Relaxed surfaces of Pd2P2AsSe (P21212)

Miller indices refer to the conventional cell with roughly a = 5.9 Å, b = 12.5 Å, c = 5.9 Å. A slab's termination, or an adsorbate's site, needn't be the most stable one. Unless it was free, the lattice is the bulk crystal's, which may come from another functional.

A (010) slab (4 As, 8 P, 8 Pd and 4 Se atoms), relaxed in RPBE:
24
Lattice="6.0464 0 0 0 6.0433 0 0 0 24.9447" pbc="T T F"
Se 4.308 3.761 7.235
As 1.345 5.289 7.31
Pd 0.58 2.978 7.846
Pd 3.577 0.06 7.964
P 5.842 0.745 8.211
P 2.788 2.275 8.187
P 0.18 0.866 10.374
P 3.256 2.345 10.353
Pd 2.433 0.199 10.933
Pd 5.442 3.038 10.899
Se 1.746 3.811 11.339
As 4.771 5.403 11.462
As 1.748 0.64 13.482
Se 4.769 2.232 13.606
Pd 2.419 3.006 14.046
Pd 5.456 5.845 14.011
P 0.232 3.698 14.592
P 3.204 5.177 14.571
P 2.819 5.298 16.734
P 5.812 3.769 16.758
Pd 0.554 5.983 16.98
Pd 3.603 3.066 17.099
As 4.368 0.754 17.634
Se 1.285 2.282 17.71

A (010) slab with H added as an adsorbate (4 As, 1 H, 8 P, 8 Pd and 4 Se atoms), relaxed in RPBE with the first 16 atoms held:
25
Lattice="0 6.0433 0 -6.0464 0 0 0 0 24.9447" pbc="T T F"
Se -1.738 3.761 5.985
As -4.702 5.289 6.06
Pd -5.466 2.978 6.596
Pd -2.469 0.06 6.714
P -3.258 2.275 6.937
P -0.204 0.745 6.961
P -5.866 0.866 9.124
P -2.791 2.345 9.103
Pd -0.605 3.038 9.649
Pd -3.613 0.199 9.683
Se -4.301 3.811 10.089
As -1.276 5.403 10.212
As -4.299 0.64 12.232
Se -1.277 2.232 12.356
Pd -3.628 3.006 12.796
Pd -0.59 5.845 12.761
P -2.824 5.176 13.312
P -5.808 3.703 13.364
P -3.217 5.224 15.487
P -0.184 3.763 15.561
Pd -5.418 5.956 15.847
Pd -2.409 3.063 15.92
As -1.65 0.74 16.307
Se -4.723 2.272 16.57
H -1.896 0.405 17.787

A (010) slab with H added as an adsorbate (4 As, 1 H, 8 P, 8 Pd and 4 Se atoms), relaxed in RPBE with the first 16 atoms held:
25
Lattice="0 6.0433 0 -6.0464 0 0 0 0 24.9447" pbc="T T F"
Se -1.738 3.761 5.985
As -4.702 5.289 6.06
Pd -5.466 2.978 6.596
Pd -2.469 0.06 6.714
P -3.258 2.275 6.937
P -0.204 0.745 6.961
P -5.866 0.866 9.124
P -2.791 2.345 9.103
Pd -0.605 3.038 9.649
Pd -3.613 0.199 9.683
Se -4.301 3.811 10.089
As -1.276 5.403 10.212
As -4.299 0.64 12.232
Se -1.277 2.232 12.356
Pd -3.628 3.006 12.796
Pd -0.59 5.845 12.761
P -2.826 5.175 13.325
P -5.811 3.706 13.351
H -1.799 1.509 15.219
P -0.214 3.774 15.539
P -3.23 5.225 15.511
Pd -2.452 3.041 15.862
Pd -5.46 5.936 15.882
As -1.688 0.615 16.609
Se -4.794 2.273 16.569
